Relaxed structures: P2/c ZnWO4(110) on Cmc21 BaZnF4(010)

2 cells of ZnWO4(110) on 3 of BaZnF4(010), with [1-10] along [10-1]; the film is strained by +4.4% and −3.4% in the plane and +0.2% along its normal. The learned potential PET-MAD placed the film on the substrate, for up to three pairs of terminations. DFT then relaxed up to 6 Å on each side of the interface, with the rest of the substrate held and the rest of the film rigid, and the same atoms of each slab alone.

The interface (18 Ba, 72 F, 80 O, 20 W and 38 Zn atoms), relaxed in r2SCAN+rVV10:
228
Lattice="4.2128 5.7647 0 -8.4256 5.7647 0 0 0 53.76" pbc="T T F"
F -6.321 4.337 6.751
F -2.108 4.337 6.751
F 2.104 4.337 6.751
F -2.107 1.526 7.179
F -6.319 7.291 7.179
F -2.107 7.291 7.179
Ba -4.216 2.943 7.691
Ba -0.003 2.943 7.691
Ba -4.216 8.707 7.691
Zn -6.32 5.641 8.19
Zn -2.107 5.641 8.19
Zn 2.106 5.641 8.19
F -4.212 5.594 8.445
F 0.001 5.594 8.445
F -4.212 11.359 8.445
F -2.105 3.821 9.275
F 2.108 3.821 9.275
F -2.105 9.586 9.275
F -6.318 6.627 9.938
F -2.105 6.627 9.938
F 2.107 6.627 9.938
F 0.001 2.649 10.678
F -4.212 8.413 10.678
F 0.001 8.413 10.678
Zn -2.106 2.677 10.874
Zn -6.319 8.441 10.874
Zn -2.106 8.441 10.874
Ba -4.213 5.754 11.654
Ba 0 5.754 11.654
Ba -4.213 11.519 11.654
F -2.106 4.236 12.043
F 2.106 4.236 12.043
F -2.106 10.001 12.043
F -2.106 1.475 12.448
F -6.319 7.24 12.448
F -2.106 7.24 12.448
F -4.213 4.358 13.875
F 0 4.358 13.875
F -4.213 10.122 13.875
F 0 1.354 14.279
F -4.213 7.119 14.279
F 0 7.119 14.279
Ba -2.106 2.872 14.669
Ba -6.319 8.636 14.669
Ba -2.106 8.636 14.669
Zn -4.213 5.557 15.461
Zn 0 5.557 15.461
Zn -4.213 11.321 15.461
F -6.319 5.519 15.634
F -2.106 5.519 15.634
F 2.106 5.519 15.634
F -4.213 3.696 16.343
F 0 3.696 16.343
F -4.213 9.46 16.343
F 0 0.813 17.143
F -4.213 6.578 17.143
F 0 6.578 17.143
F -2.106 2.636 17.852
F -6.319 8.401 17.852
F -2.106 8.401 17.852
Zn 0 2.674 18.025
Zn -4.213 8.439 18.025
Zn 0 8.439 18.025
Ba -6.319 5.754 18.817
Ba -2.106 5.754 18.817
Ba 2.106 5.754 18.817
F -4.213 4.236 19.207
F 0 4.236 19.207
F -4.213 10.001 19.207
F 0 1.475 19.611
F -4.213 7.24 19.611
F 0 7.24 19.611
F -6.319 4.358 21.038
F -2.106 4.358 21.038
F 2.106 4.358 21.038
F -6.319 7.119 21.443
F -2.106 7.119 21.443
F 2.106 7.119 21.443
Ba -4.213 8.634 21.838
Ba -0.012 2.845 21.885
Ba 0.011 8.638 21.856
Zn -6.273 5.558 22.587
Zn 2.074 5.562 22.583
Zn -2.117 5.567 22.654
F -4.21 11.341 22.706
F -4.176 5.534 22.772
F -0.042 5.517 22.851
F -2.154 3.731 23.543
F 2.204 3.819 23.614
F -2.148 9.53 23.551
F -6.253 6.685 24.171
F 2.053 6.723 24.151
F -2.135 6.656 24.405
F 0.034 2.661 24.897
F -0.081 8.395 25.018
F -4.162 8.421 25.087
Zn -2.06 2.747 25.296
Zn -2.124 8.448 25.277
Zn -6.325 8.486 25.287
Ba -4.215 11.425 25.495
Ba 0.08 5.83 25.863
Ba -4.281 5.697 25.993
F -1.982 4.436 26.189
F -2.178 10.008 26.336
F 2.089 4.329 26.407
F 2.171 7.155 26.642
F -6.232 7.202 26.659
F -2.225 7.085 27.328
O -3.952 3.422 27.748
O -8.139 6.107 27.973
O -0.778 2.794 28.935
O -4.945 5.699 28.889
W -4.309 4.031 29.305
Zn -2.442 7.034 29.297
W -0.117 1.169 29.408
O -2.456 5.062 29.621
O 2.516 6.002 29.746
O -6.69 7.951 29.683
O -1.665 8.893 29.658
Zn 1.918 4.093 29.828
O -4.039 7.748 30.336
O -3.116 2.861 30.407
O 0.164 4.867 30.387
O -7.294 5.752 30.505
W -1.344 3.844 30.692
W -5.524 6.704 30.73
Zn -3.239 9.577 30.829
Zn 0.893 6.731 30.862
O -0.528 2.264 31.337
O -4.719 5.133 31.311
O -1.125 7.033 31.462
O -5.318 9.905 31.489
O -1.814 4.41 32.318
O -5.969 7.31 32.344
O 1.772 6.301 32.59
O -2.439 9.188 32.589
Zn 0.416 1.811 33.052
W 2.551 4.64 33.115
Zn -3.789 4.689 33.051
W -1.665 7.51 33.075
O 0.988 3.778 33.29
O -3.232 6.657 33.285
O -4.002 2.741 33.353
O -8.222 5.633 33.361
O -0.532 6.352 34.125
O -4.745 9.234 34.125
O -1.334 2.449 34.181
O -5.547 5.331 34.181
Zn -0.779 4.411 34.39
Zn -4.992 7.293 34.39
W 1.33 7.328 34.399
W -2.883 10.21 34.399
O 2.11 5.661 34.908
O -2.103 8.544 34.908
O -2.792 4.702 35.075
O -7.005 7.584 35.075
O 0.786 7.826 36.021
O -3.427 10.708 36.021
O 0.096 3.983 36.184
O -4.117 6.866 36.184
W 0.873 2.317 36.697
W -3.34 5.2 36.697
Zn 2.983 5.233 36.705
Zn -1.23 8.115 36.705
O -0.675 1.429 36.912
O -4.888 4.311 36.912
O -1.475 6.176 36.967
O -5.687 9.058 36.967
O -2.204 4.023 37.737
O -6.417 6.905 37.737
O 1.207 5.885 37.792
O -3.006 8.767 37.792
Zn -2.451 2.082 38.002
Zn -6.664 4.964 38.002
W -0.342 4.999 38.011
W -4.555 7.881 38.011
O 0.437 3.332 38.52
O -3.775 6.215 38.52
O -0.251 8.137 38.686
O -4.464 11.02 38.686
O -0.886 5.497 39.633
O -5.099 8.379 39.633
O -1.576 1.654 39.796
O -5.789 4.537 39.796
Zn 1.311 2.904 40.317
Zn -2.902 5.786 40.317
W 3.413 5.753 40.308
W -0.799 8.635 40.308
O 1.866 4.864 40.524
O -2.347 7.747 40.524
O -3.147 3.847 40.579
O -7.359 6.729 40.579
O 0.33 7.456 41.335
O -3.883 10.339 41.335
O -0.455 3.529 41.398
O -4.668 6.412 41.398
W -2.017 2.676 41.588
W -6.23 5.558 41.588
Zn 0.102 5.508 41.659
Zn -4.111 8.39 41.659
O -1.241 1.008 42.12
O -5.454 3.891 42.12
O -1.853 5.795 42.378
O -6.066 8.678 42.378
O -2.565 3.162 43.216
O -6.778 6.045 43.216
O 1.047 5.048 43.355
O -3.166 7.93 43.355
Zn -0.468 0.59 43.9
Zn -4.681 3.472 43.9
W 1.85 3.504 43.994
W -2.363 6.386 43.994
O 0.357 2.435 44.288
O -3.856 5.317 44.288
O -0.585 7.337 44.319
O -4.798 10.219 44.319
Zn -1.389 3.219 44.867
Zn -5.601 6.101 44.867
O -1.221 5.117 45.066
O 2.169 7.116 45.079
O -5.434 7.999 45.066
O -2.044 9.999 45.079
W 0.6 6.146 45.458
W -3.613 9.028 45.458
O 1.324 4.501 45.759
O -2.889 7.384 45.759
O 0.216 6.732 46.995
O -3.997 9.615 46.995

The strained slab of P2/c ZnWO4(110) alone (80 O, 20 W and 20 Zn atoms), relaxed in r2SCAN+rVV10:
120
Lattice="4.2128 5.7647 0 -8.4256 5.7647 0 0 0 33.6" pbc="T T F"
O 0.333 0.61 7.159
O -3.88 3.492 7.159
O -0.799 2.83 8.389
O -5.012 5.713 8.389
W -0.065 1.191 8.695
W -4.277 4.073 8.695
O -2.466 5.093 9.093
O 2.587 5.974 9.067
O -6.678 7.975 9.093
O -1.625 8.857 9.067
Zn 1.918 4.113 9.277
Zn -2.295 6.995 9.277
O -3.095 2.869 9.841
O -7.308 5.752 9.84
O 0.169 4.886 9.867
O -4.044 7.768 9.867
W -1.324 3.814 10.162
W -5.536 6.697 10.162
Zn 0.992 6.731 10.252
Zn -3.22 9.613 10.252
O -0.517 2.275 10.796
O -4.73 5.157 10.796
O -1.116 7.042 10.938
O -5.329 9.923 10.938
O -1.826 4.416 11.778
O -6.038 7.298 11.778
O 1.774 6.315 12.034
O -2.439 9.198 12.034
Zn 0.433 1.813 12.495
Zn -3.779 4.695 12.494
W 2.547 4.649 12.564
W -1.666 7.532 12.564
O -4.009 2.752 12.817
O 0.983 3.795 12.752
O -8.222 5.634 12.817
O -3.23 6.677 12.752
O -1.336 2.457 13.633
O -5.549 5.339 13.633
O -0.534 6.359 13.577
O -4.747 9.242 13.577
Zn -0.781 4.418 13.842
Zn -4.994 7.301 13.842
W 1.328 7.335 13.851
W -2.885 10.217 13.851
O 2.107 5.669 14.36
O -2.106 8.551 14.36
O -2.795 4.709 14.527
O -7.007 7.592 14.527
O 0.783 7.833 15.474
O -3.429 10.716 15.474
O 0.093 3.991 15.636
O -4.12 6.873 15.636
W 0.87 2.325 16.149
W -3.342 5.207 16.149
Zn 2.98 5.24 16.157
Zn -1.232 8.122 16.157
O -0.677 1.436 16.364
O -4.89 4.319 16.364
O -1.477 6.183 16.42
O -5.69 9.066 16.42
O -2.206 4.03 17.189
O 1.205 5.892 17.244
O -6.419 6.912 17.189
O -3.008 8.774 17.244
Zn -2.453 2.089 17.454
Zn -6.666 4.971 17.454
W -0.344 5.006 17.463
W -4.557 7.888 17.463
O 0.435 3.34 17.972
O -3.778 6.222 17.972
O -0.254 8.145 18.138
O -4.466 11.027 18.138
O -0.889 5.504 19.085
O -5.102 8.387 19.085
O -1.579 1.662 19.248
O -5.792 4.544 19.248
Zn 1.308 2.911 19.769
Zn -2.904 5.793 19.769
W 3.411 5.76 19.76
W -0.802 8.643 19.76
O -3.149 3.854 20.031
O 1.864 4.872 19.976
O -7.362 6.737 20.031
O -2.349 7.754 19.976
O -0.457 3.537 20.85
O -4.67 6.419 20.85
O 0.328 7.464 20.787
O -3.885 10.346 20.787
W -2.019 2.683 21.04
W -6.232 5.565 21.04
Zn 0.099 5.515 21.111
Zn -4.113 8.398 21.111
O -1.243 1.016 21.572
O -5.456 3.898 21.572
O -1.856 5.803 21.83
O -6.068 8.685 21.83
O -2.568 3.17 22.669
O -6.78 6.052 22.669
O 1.045 5.055 22.808
O -3.168 7.937 22.808
Zn -0.47 0.597 23.353
Zn -4.683 3.48 23.353
W 1.848 3.511 23.446
W -2.365 6.393 23.446
O 0.355 2.442 23.74
O -3.858 5.324 23.74
O -0.587 7.344 23.771
O -4.8 10.227 23.771
Zn -1.391 3.226 24.319
Zn -5.604 6.109 24.319
O -1.223 5.124 24.518
O 2.166 7.124 24.531
O -5.436 8.007 24.518
O -2.047 10.006 24.531
W 0.598 6.154 24.91
W -3.615 9.036 24.91
O 1.322 4.509 25.211
O -2.891 7.391 25.211
O 0.214 6.74 26.447
O -3.999 9.622 26.447

The interface (18 Ba, 72 F, 80 O, 20 W and 38 Zn atoms), relaxed in r2SCAN+rVV10:
228
Lattice="4.2128 5.7647 0 -8.4256 5.7647 0 0 0 53.76" pbc="T T F"
F -6.321 4.337 7.166
F -2.108 4.337 7.166
F 2.104 4.337 7.166
F -2.107 1.526 7.594
F -6.319 7.291 7.594
F -2.107 7.291 7.594
Ba -4.216 2.943 8.106
Ba -0.003 2.943 8.106
Ba -4.216 8.707 8.106
Zn -6.32 5.641 8.604
Zn -2.107 5.641 8.604
Zn 2.106 5.641 8.604
F -4.212 5.594 8.859
F 0.001 5.594 8.859
F -4.212 11.359 8.859
F -2.105 3.821 9.69
F 2.108 3.821 9.69
F -2.105 9.586 9.69
F -6.318 6.627 10.353
F -2.105 6.627 10.353
F 2.107 6.627 10.353
F 0.001 2.649 11.093
F -4.212 8.413 11.093
F 0.001 8.413 11.093
Zn -2.106 2.677 11.288
Zn -6.319 8.441 11.288
Zn -2.106 8.441 11.288
Ba -4.213 5.754 12.069
Ba 0 5.754 12.069
Ba -4.213 11.519 12.069
F -2.106 4.236 12.458
F 2.106 4.236 12.458
F -2.106 10.001 12.458
F -2.106 1.475 12.862
F -6.319 7.24 12.862
F -2.106 7.24 12.862
F -4.213 4.358 14.29
F 0 4.358 14.29
F -4.213 10.122 14.29
F 0 1.354 14.694
F -4.213 7.119 14.694
F 0 7.119 14.694
Ba -2.106 2.872 15.083
Ba -6.319 8.636 15.083
Ba -2.106 8.636 15.083
Zn -4.213 5.557 15.876
Zn 0 5.557 15.876
Zn -4.213 11.321 15.876
F -6.319 5.519 16.049
F -2.106 5.519 16.049
F 2.106 5.519 16.049
F -4.213 3.696 16.758
F 0 3.696 16.758
F -4.213 9.46 16.758
F 0 0.813 17.558
F -4.213 6.578 17.558
F 0 6.578 17.558
F -2.106 2.636 18.266
F -6.319 8.401 18.266
F -2.106 8.401 18.266
Zn 0 2.674 18.439
Zn -4.213 8.439 18.439
Zn 0 8.439 18.439
Ba -6.319 5.754 19.232
Ba -2.106 5.754 19.232
Ba 2.106 5.754 19.232
F -4.213 4.236 19.621
F 0 4.236 19.621
F -4.213 10.001 19.621
F 0 1.475 20.026
F -4.213 7.24 20.026
F 0 7.24 20.026
F -6.319 4.358 21.453
F -2.106 4.358 21.453
F 2.106 4.358 21.453
F -6.319 7.119 21.857
F -2.106 7.119 21.857
F 2.106 7.119 21.857
Ba 0.027 2.868 22.22
Ba -4.212 8.646 22.262
Ba -0.029 8.619 22.272
Zn -2.112 5.552 22.969
Zn -6.374 5.574 23.084
Zn 2.166 5.573 23.051
F -4.212 11.301 23.075
F 0.067 5.602 23.158
F -4.255 5.489 23.263
F -2.125 9.472 23.906
F -1.923 3.813 24.034
F 2.012 3.761 23.994
F -2.079 6.637 24.541
F 2.294 6.726 24.718
F -6.476 6.694 24.796
F -4.22 8.165 25.191
F 0.009 8.552 25.273
Zn -2.208 8.415 25.631
Zn -2.189 2.698 25.657
Zn -6.119 8.505 25.738
F 0.081 2.769 25.833
Ba -0.058 5.524 25.977
Ba -4.204 5.54 26.11
F -2.365 10.161 26.449
F 2.347 4.43 26.643
Ba 0.036 0.369 26.819
F -2.108 4.183 26.878
F -2.018 7.052 26.962
F 1.52 7.197 27.139
F -5.817 7.301 27.435
O -3.558 8.702 28.518
O -5.28 4.929 28.69
O 0.407 5.592 28.698
O -1.094 2.035 28.848
Zn -4.643 7.048 29.168
Zn -0.366 3.832 29.311
W 1.506 6.976 29.274
W -2.527 9.888 29.374
O -7.847 5.483 29.688
O 1.507 3.398 29.822
O -2.851 6.381 29.839
O 0.472 8.298 29.752
O 2.053 6.215 30.797
O -1.467 4.234 30.929
O -5.611 7.126 30.922
O -2.091 9.1 30.907
W -2.263 5.902 31.421
W 2 3.02 31.466
Zn 4.002 5.906 31.5
Zn -0.153 8.741 31.605
O -0.698 6.754 31.681
O -4.873 9.675 31.671
O 0.122 2.055 31.752
O -4.085 4.918 31.773
O 0.855 4.213 32.485
O -3.353 7.092 32.511
O -2.559 2.355 32.59
O -6.767 5.271 32.581
W -1.004 3.236 32.805
W -5.202 6.115 32.799
Zn 1.068 6.15 32.76
Zn -3.134 9.043 32.785
O -1.773 4.884 33.302
O -5.979 7.784 33.291
O 3.113 5.843 33.476
O -1.105 8.732 33.482
O -0.462 2.715 34.416
O -4.675 5.597 34.416
O 0.228 6.557 34.579
O -3.984 9.44 34.579
Zn 1.554 2.426 35.1
Zn -2.659 5.308 35.1
W 3.664 5.341 35.091
W -0.549 8.223 35.091
O -3.214 3.347 35.307
O -7.427 6.23 35.307
O 1.799 4.365 35.362
O -2.414 7.247 35.362
O 2.528 6.518 36.132
O -1.685 9.4 36.132
O -0.883 4.656 36.187
O -5.096 7.538 36.187
Zn -1.438 2.694 36.397
W 0.666 5.542 36.406
Zn -5.651 5.577 36.397
W -3.547 8.425 36.406
O -0.114 7.208 36.914
O -4.326 10.091 36.914
O 0.575 2.403 37.081
O -3.638 5.286 37.081
O 1.21 5.044 38.028
O -3.003 7.926 38.028
O -2.313 3.122 38.19
O -6.525 6.004 38.19
W 1.123 1.905 38.703
W -3.09 4.788 38.703
Zn 3.226 4.755 38.711
Zn -0.987 7.637 38.711
O -1.542 5.676 38.919
O -5.755 8.559 38.919
O -0.742 0.929 38.974
O -4.955 3.812 38.974
O -0.013 3.082 39.743
O -4.226 5.965 39.743
O 0.789 6.985 39.799
O -3.424 9.868 39.799
W -1.875 2.107 40.017
W -6.088 4.989 40.017
Zn 0.234 5.023 40.008
Zn -3.979 7.906 40.008
O -2.654 3.773 40.526
O -6.867 6.655 40.526
O 2.247 4.732 40.693
O -1.966 7.615 40.693
O -1.319 1.608 41.631
O -5.532 4.49 41.631
O -0.648 5.452 41.812
O -4.861 8.335 41.812
Zn 0.72 1.3 42.347
Zn -3.493 4.182 42.347
W 2.784 4.223 42.308
W -1.429 7.106 42.308
O 0.129 7.962 42.512
O -4.083 10.844 42.512
O 0.927 3.245 42.624
O -3.286 6.127 42.624
O 1.656 5.415 43.337
O -2.557 8.297 43.337
O -1.729 3.577 43.389
O -5.941 6.459 43.389
Zn -2.193 1.573 43.535
Zn -6.406 4.455 43.535
W -0.19 4.46 43.658
W -4.403 7.343 43.658
O -1.025 6.105 44.198
O -5.238 8.987 44.198
O -0.278 1.177 44.251
O -4.49 4.06 44.251
O -2.774 2.053 45.347
O 0.334 4.04 45.288
O -6.987 4.935 45.347
O -3.879 6.923 45.288
W 0.285 0.424 45.77
W -3.928 3.307 45.77
Zn 2.13 3.56 45.897
Zn -2.083 6.442 45.897
O 3.143 5.223 46.497
O -1.07 8.105 46.497
O 1.207 1.753 46.569
O -3.006 4.636 46.569

The strained slab of P2/c ZnWO4(110) alone (80 O, 20 W and 20 Zn atoms), relaxed in r2SCAN+rVV10:
120
Lattice="4.2128 5.7647 0 -8.4256 5.7647 0 0 0 32" pbc="T T F"
O -1.33 2.216 7.046
O -5.543 5.098 7.046
O 0.603 5.699 6.961
O -3.609 8.58 6.962
Zn -0.335 3.889 7.656
Zn -4.548 6.771 7.656
W 1.521 7.022 7.774
W -2.691 9.904 7.774
O 0.371 8.279 8.206
O -3.841 11.161 8.206
O 1.465 3.422 8.271
O -2.748 6.304 8.271
O 2.081 6.267 9.293
O -2.132 9.149 9.293
O -1.4 4.224 9.361
O -5.612 7.107 9.361
W 1.99 2.994 9.899
W -2.223 5.877 9.899
Zn 4.004 5.876 10.022
Zn -0.209 8.758 10.022
O 0.137 2.036 10.208
O -4.076 4.918 10.208
O -0.679 6.754 10.159
O -4.892 9.637 10.159
O 0.876 4.204 10.94
O -3.337 7.086 10.94
O -2.547 2.373 11.047
O -6.76 5.255 11.047
W -0.985 3.225 11.246
W -5.197 6.107 11.246
Zn 1.082 6.15 11.214
Zn -3.131 9.032 11.214
O -1.764 4.882 11.741
O -5.976 7.764 11.741
O 3.117 5.848 11.927
O -1.095 8.73 11.927
O -0.448 2.714 12.863
O -4.661 5.596 12.863
O 0.242 6.557 13.025
O -3.971 9.439 13.025
Zn 1.567 2.425 13.546
Zn -2.645 5.307 13.546
W 3.678 5.34 13.538
W -0.535 8.223 13.538
O -3.201 3.347 13.754
O 1.812 4.364 13.809
O -7.413 6.229 13.754
O -2.401 7.247 13.809
O -0.87 4.655 14.634
O 2.541 6.517 14.578
O -5.083 7.538 14.634
O -1.671 9.4 14.578
Zn -1.425 2.694 14.843
Zn -5.638 5.576 14.843
W 0.68 5.542 14.852
W -3.533 8.424 14.852
O -0.1 7.208 15.361
O -4.313 10.09 15.361
O 0.589 2.403 15.528
O -3.624 5.285 15.528
O 1.224 5.043 16.475
O -2.989 7.926 16.475
O -2.299 3.121 16.637
O -6.512 6.003 16.637
W 1.137 1.905 17.15
W -3.076 4.787 17.15
Zn 3.24 4.754 17.158
Zn -0.973 7.636 17.158
O -0.729 0.929 17.421
O -4.942 3.811 17.421
O -1.528 5.676 17.365
O -5.741 8.558 17.365
O 0 3.082 18.19
O -4.212 5.964 18.19
O 0.802 6.984 18.245
O -3.411 9.867 18.245
W -1.861 2.106 18.464
W -6.074 4.988 18.464
Zn 0.247 5.023 18.455
Zn -3.966 7.905 18.455
O -2.641 3.772 18.973
O -6.854 6.655 18.973
O 2.261 4.732 19.14
O -1.952 7.614 19.14
O -1.306 1.607 20.078
O -5.519 4.49 20.078
O -0.635 5.452 20.259
O -4.847 8.334 20.259
Zn 0.733 1.299 20.793
Zn -3.48 4.181 20.793
W 2.798 4.222 20.755
W -1.415 7.105 20.755
O 0.143 7.961 20.959
O -4.07 10.844 20.959
O 0.941 3.244 21.07
O -3.272 6.127 21.07
O -1.715 3.576 21.836
O 1.67 5.414 21.783
O -5.928 6.459 21.836
O -2.543 8.297 21.783
Zn -2.18 1.572 21.982
Zn -6.393 4.455 21.982
W -0.176 4.459 22.105
W -4.389 7.342 22.105
O -1.011 6.104 22.645
O -5.224 8.986 22.645
O -0.264 1.177 22.698
O -4.477 4.059 22.698
O 0.348 4.04 23.734
O -3.865 6.922 23.734
O -2.761 2.052 23.794
O -6.974 4.934 23.794
W 0.299 0.423 24.217
W -3.914 3.306 24.217
Zn 2.144 3.559 24.344
Zn -2.069 6.441 24.344
O 3.156 5.222 24.944
O -1.056 8.104 24.944
O 1.22 1.753 25.016
O -2.993 4.635 25.016
